Relaxed structures: Be2Ag4SiGeTe8

In Be2Ag4SiGeTe8, every Te atom was replaced by S or Se. Each began in the structure of Be2Ag4SiGeTe8, and the atoms and the lattice relaxed within its symmetry.

Be2Ag4SiGeTe8 (Amm2), relaxed in r2SCAN (VASP):
{"group": "Amm2", "cell": {"a": 8.357, "b": 8.352, "c": 13.084}, "sites": [["Ag", "8f", 0.2528, 0.2484, 0.2501], ["Be", "2a", 0, 0, 0.998], ["Be", "2b", 0.5, 0, 0.502], ["Ge", "2a", 0, 0, 0.4998], ["Si", "2b", 0.5, 0, 0.0002], ["Te", "4c", 0.246, 0, 0.1104], ["Te", "4c", 0.2611, 0, 0.6145], ["Te", "4d", 0, 0.2394, 0.8848], ["Te", "4e", 0.5, 0.2455, 0.3903]]}

Be2Ag4SiGeTe8 (Amm2), relaxed in MS1 (VASP):
{"group": "Amm2", "cell": {"a": 8.379, "b": 8.354, "c": 12.856}, "sites": [["Ag", "8f", 0.2527, 0.2473, 0.2501], ["Be", "2a", 0, 0, 0.9959], ["Be", "2b", 0.5, 0, 0.5021], ["Ge", "2a", 0, 0, 0.5031], ["Si", "2b", 0.5, 0, 0.9994], ["Te", "4c", 0.2454, 0, 0.1112], ["Te", "4c", 0.2635, 0, 0.6179], ["Te", "4d", 0, 0.2405, 0.8826], ["Te", "4e", 0.5, 0.2442, 0.3879]]}

Be2Ag4SiGeS8 (Amm2), relaxed in PBEsol (VASP):
{"group": "Amm2", "cell": {"a": 7.089, "b": 7.084, "c": 12.018}, "sites": [["Ag", "8f", 0.2578, 0.2405, 0.25], ["Be", "2a", 0, 0, 0.9956], ["Be", "2b", 0.5, 0, 0.5043], ["Ge", "2a", 0, 0, 0.501], ["S", "4c", 0.2475, 0, 0.0987], ["S", "4c", 0.2594, 0, 0.6084], ["S", "4d", 0, 0.2423, 0.8923], ["S", "4e", 0.5, 0.246, 0.4005], ["Si", "2b", 0.5, 0, 0.9991]]}

Be2Ag4SiGeS8 (Amm2), relaxed in MS1 (VASP):
{"group": "Amm2", "cell": {"a": 7.128, "b": 7.128, "c": 12.288}, "sites": [["Ag", "8f", 0.2583, 0.2418, 0.25], ["Be", "2a", 0, 0, 0.996], ["Be", "2b", 0.5, 0, 0.5038], ["Ge", "2a", 0, 0, 0.5006], ["S", "4c", 0.2494, 0, 0.0971], ["S", "4c", 0.2579, 0, 0.6053], ["S", "4d", 0, 0.2435, 0.895], ["S", "4e", 0.5, 0.2483, 0.4027], ["Si", "2b", 0.5, 0, 0.9995]]}

Be2Ag4SiGeSe8 (Amm2), relaxed in PBEsol (VASP):
{"group": "Amm2", "cell": {"a": 7.547, "b": 7.541, "c": 12.469}, "sites": [["Ag", "8f", 0.2554, 0.2442, 0.2501], ["Be", "2a", 0, 0, 0.9963], ["Be", "2b", 0.5, 0, 0.5036], ["Ge", "2a", 0, 0, 0.5006], ["Se", "4c", 0.2459, 0, 0.1034], ["Se", "4c", 0.2613, 0, 0.6113], ["Se", "4d", 0, 0.2401, 0.8889], ["Se", "4e", 0.5, 0.2445, 0.3964], ["Si", "2b", 0.5, 0, 0.9994]]}

Be2Ag4SiGeSe8 (Amm2), relaxed in MS1 (VASP):
{"group": "Amm2", "cell": {"a": 7.573, "b": 7.585, "c": 12.675}, "sites": [["Ag", "8f", 0.2568, 0.2456, 0.2499], ["Be", "2a", 0, 0, 0.9964], ["Be", "2b", 0.5, 0, 0.5035], ["Ge", "2a", 0, 0, 0.4999], ["Se", "4c", 0.2473, 0, 0.1025], ["Se", "4c", 0.2596, 0, 0.6093], ["Se", "4d", 0, 0.2414, 0.8903], ["Se", "4e", 0.5, 0.2465, 0.3981], ["Si", "2b", 0.5, 0, 0]]}
